Relaxed structures: Fm-3m Ag(111) on C2/m NbTe2(20-1)

16 cells of Ag(111) on 3 of NbTe2(20-1), with [1-10] along [010]; the film is strained by −2.6% and −4.4% in the plane and +3.0% along its normal. The learned potential PET-MAD placed the film on the substrate, for up to three pairs of terminations. DFT then relaxed up to 6 Å on each side of the interface, with the rest of the substrate held and the rest of the film rigid, and the same atoms of each slab alone.

The interface (Ag80Nb18Te36), relaxed in r2SCAN+rVV10:
134
Lattice="-11.0349 0 0 -5.5174 -9.7356 0 0 0 36" pbc="T T F"
Te -11.04 -4.24 6.603
Te -7.362 -4.24 6.603
Te -3.683 -4.24 6.603
Te -9.196 -1.142 6.565
Te -5.518 -1.142 6.565
Te -1.839 -1.142 6.565
Te -12.878 -7.592 7.09
Te -9.199 -7.592 7.09
Te -5.521 -7.592 7.09
Nb -9.202 -3.236 8.529
Nb -5.524 -3.236 8.529
Nb -1.845 -3.236 8.529
Nb -11.033 -0.468 8.482
Nb -7.354 -0.468 8.482
Nb -3.676 -0.468 8.482
Nb -11.038 -6.013 8.601
Nb -7.36 -6.013 8.601
Nb -3.682 -6.013 8.601
Te -14.717 -8.621 9.957
Te -11.039 -8.621 9.957
Te -7.361 -8.621 9.957
Te -11.038 -2.27 10.448
Te -7.36 -2.27 10.448
Te -3.682 -2.27 10.448
Te -12.877 -5.327 10.505
Te -9.198 -5.327 10.505
Te -5.52 -5.327 10.505
Te -9.207 -7.796 13.248
Te -12.872 -7.797 13.267
Te -5.567 -7.787 13.274
Te -5.504 -1.131 13.3
Te -1.879 -1.114 13.281
Te -9.21 -1.061 13.409
Te -11.044 -4.489 13.786
Te -7.374 -4.499 13.807
Te -3.708 -4.499 13.778
Nb -14.735 -7.063 15.154
Nb -11.021 -7.054 15.161
Nb -7.415 -7.052 15.183
Nb -9.202 -2.925 15.29
Nb -5.511 -2.921 15.298
Nb -1.882 -2.918 15.262
Nb -7.193 -0.126 15.262
Nb -3.691 -0.107 15.26
Nb -0.194 -0.109 15.25
Te -12.878 -5.476 16.704
Te -5.512 -5.483 16.747
Te -9.223 -5.479 16.755
Te -14.721 -8.872 17.101
Te -11.02 -8.807 17.199
Te -7.388 -8.812 17.219
Te -11.074 -2.222 17.151
Te -7.358 -2.212 17.2
Te -3.682 -2.213 17.191
Ag -12.664 -5.289 19.631
Ag -9.877 -5.287 19.662
Ag -7.13 -5.283 19.71
Ag -4.399 -5.287 19.659
Ag -14.038 -7.707 19.804
Ag -8.515 -7.706 19.846
Ag -5.759 -7.704 19.824
Ag -5.763 -2.849 19.843
Ag -9.894 -0.402 19.846
Ag -11.276 -7.704 19.859
Ag -11.275 -2.852 19.874
Ag -3.006 -2.857 19.881
Ag -8.513 -2.847 19.859
Ag -7.138 -0.409 19.854
Ag -4.384 -0.411 19.864
Ag -1.622 -0.41 19.892
Ag -14.029 -9.306 22.236
Ag -5.752 -9.305 22.244
Ag -12.661 -6.873 22.194
Ag -9.895 -6.871 22.214
Ag -7.135 -6.869 22.225
Ag -4.38 -6.869 22.201
Ag -11.278 -4.467 22.157
Ag -8.517 -4.453 22.182
Ag -5.754 -4.45 22.186
Ag -3 -4.466 22.169
Ag -9.892 -2.011 22.241
Ag -11.283 -9.313 22.253
Ag -8.526 -9.309 22.255
Ag -7.135 -2.012 22.254
Ag -4.387 -2.015 22.254
Ag -1.624 -2.018 22.254
Ag -15.426 -8.488 24.629
Ag -12.667 -8.488 24.629
Ag -9.908 -8.488 24.629
Ag -7.15 -8.488 24.629
Ag -14.046 -6.054 24.629
Ag -11.288 -6.054 24.629
Ag -8.529 -6.054 24.629
Ag -5.77 -6.054 24.629
Ag -12.667 -3.62 24.629
Ag -9.908 -3.62 24.629
Ag -7.15 -3.62 24.629
Ag -4.391 -3.62 24.629
Ag -11.288 -1.186 24.629
Ag -8.529 -1.186 24.629
Ag -5.77 -1.186 24.629
Ag -3.012 -1.186 24.629
Ag -14.047 -7.662 27.043
Ag -11.289 -7.662 27.043
Ag -8.53 -7.662 27.043
Ag -5.771 -7.662 27.043
Ag -12.668 -5.229 27.043
Ag -9.909 -5.229 27.043
Ag -7.15 -5.229 27.043
Ag -4.392 -5.229 27.043
Ag -11.289 -2.795 27.043
Ag -8.53 -2.795 27.043
Ag -5.771 -2.795 27.043
Ag -3.012 -2.795 27.043
Ag -9.909 -0.361 27.043
Ag -7.15 -0.361 27.043
Ag -4.392 -0.361 27.043
Ag -1.633 -0.361 27.043
Ag -14.049 -9.272 29.487
Ag -11.29 -9.272 29.487
Ag -8.532 -9.272 29.487
Ag -5.773 -9.272 29.487
Ag -12.67 -6.838 29.487
Ag -9.911 -6.838 29.487
Ag -7.152 -6.838 29.487
Ag -4.394 -6.838 29.487
Ag -11.29 -4.404 29.487
Ag -8.532 -4.404 29.487
Ag -5.773 -4.404 29.487
Ag -3.014 -4.404 29.487
Ag -9.911 -1.97 29.487
Ag -7.152 -1.97 29.487
Ag -4.394 -1.97 29.487
Ag -1.635 -1.97 29.487

The strained slab of Fm-3m Ag(111) alone (Ag80), relaxed in r2SCAN+rVV10:
80
Lattice="-11.0349 0 0 -5.5174 -9.7356 0 0 0 23.04" pbc="T T F"
Ag -14.035 -7.629 6.662
Ag -11.276 -7.628 6.663
Ag -8.516 -7.628 6.664
Ag -5.758 -7.629 6.666
Ag -12.655 -5.195 6.662
Ag -9.895 -5.195 6.665
Ag -7.138 -5.194 6.663
Ag -4.378 -5.196 6.663
Ag -11.275 -2.762 6.666
Ag -8.516 -2.76 6.663
Ag -5.757 -2.761 6.663
Ag -3 -2.761 6.663
Ag -9.896 -0.327 6.666
Ag -7.137 -0.327 6.664
Ag -4.378 -0.326 6.662
Ag -1.619 -0.328 6.666
Ag -14.035 -9.23 9.107
Ag -11.277 -9.232 9.107
Ag -8.518 -9.23 9.106
Ag -5.759 -9.232 9.108
Ag -12.656 -6.798 9.105
Ag -9.898 -6.798 9.106
Ag -7.138 -6.796 9.104
Ag -4.379 -6.796 9.107
Ag -11.275 -4.364 9.106
Ag -8.518 -4.362 9.105
Ag -5.758 -4.364 9.105
Ag -2.999 -4.362 9.104
Ag -9.898 -1.929 9.104
Ag -7.138 -1.931 9.104
Ag -4.378 -1.929 9.104
Ag -1.623 -1.932 9.108
Ag -15.416 -8.39 11.52
Ag -12.657 -8.39 11.52
Ag -9.899 -8.39 11.52
Ag -7.14 -8.39 11.52
Ag -14.037 -5.956 11.52
Ag -11.278 -5.956 11.52
Ag -8.519 -5.956 11.52
Ag -5.761 -5.956 11.52
Ag -12.657 -3.522 11.52
Ag -9.899 -3.522 11.52
Ag -7.14 -3.522 11.52
Ag -4.381 -3.522 11.52
Ag -11.278 -1.088 11.52
Ag -8.519 -1.088 11.52
Ag -5.761 -1.088 11.52
Ag -3.002 -1.088 11.52
Ag -14.037 -7.565 13.934
Ag -11.279 -7.565 13.934
Ag -8.52 -7.565 13.934
Ag -5.761 -7.565 13.934
Ag -12.658 -5.131 13.934
Ag -9.899 -5.131 13.934
Ag -7.141 -5.131 13.934
Ag -4.382 -5.131 13.934
Ag -11.279 -2.697 13.934
Ag -8.52 -2.697 13.934
Ag -5.761 -2.697 13.934
Ag -3.003 -2.697 13.934
Ag -9.899 -0.263 13.934
Ag -7.141 -0.263 13.934
Ag -4.382 -0.263 13.934
Ag -1.623 -0.263 13.934
Ag -14.039 -9.175 16.378
Ag -11.281 -9.175 16.378
Ag -8.522 -9.175 16.378
Ag -5.763 -9.175 16.378
Ag -12.66 -6.741 16.378
Ag -9.901 -6.741 16.378
Ag -7.143 -6.741 16.378
Ag -4.384 -6.741 16.378
Ag -11.281 -4.307 16.378
Ag -8.522 -4.307 16.378
Ag -5.763 -4.307 16.378
Ag -3.005 -4.307 16.378
Ag -9.901 -1.873 16.378
Ag -7.143 -1.873 16.378
Ag -4.384 -1.873 16.378
Ag -1.625 -1.873 16.378
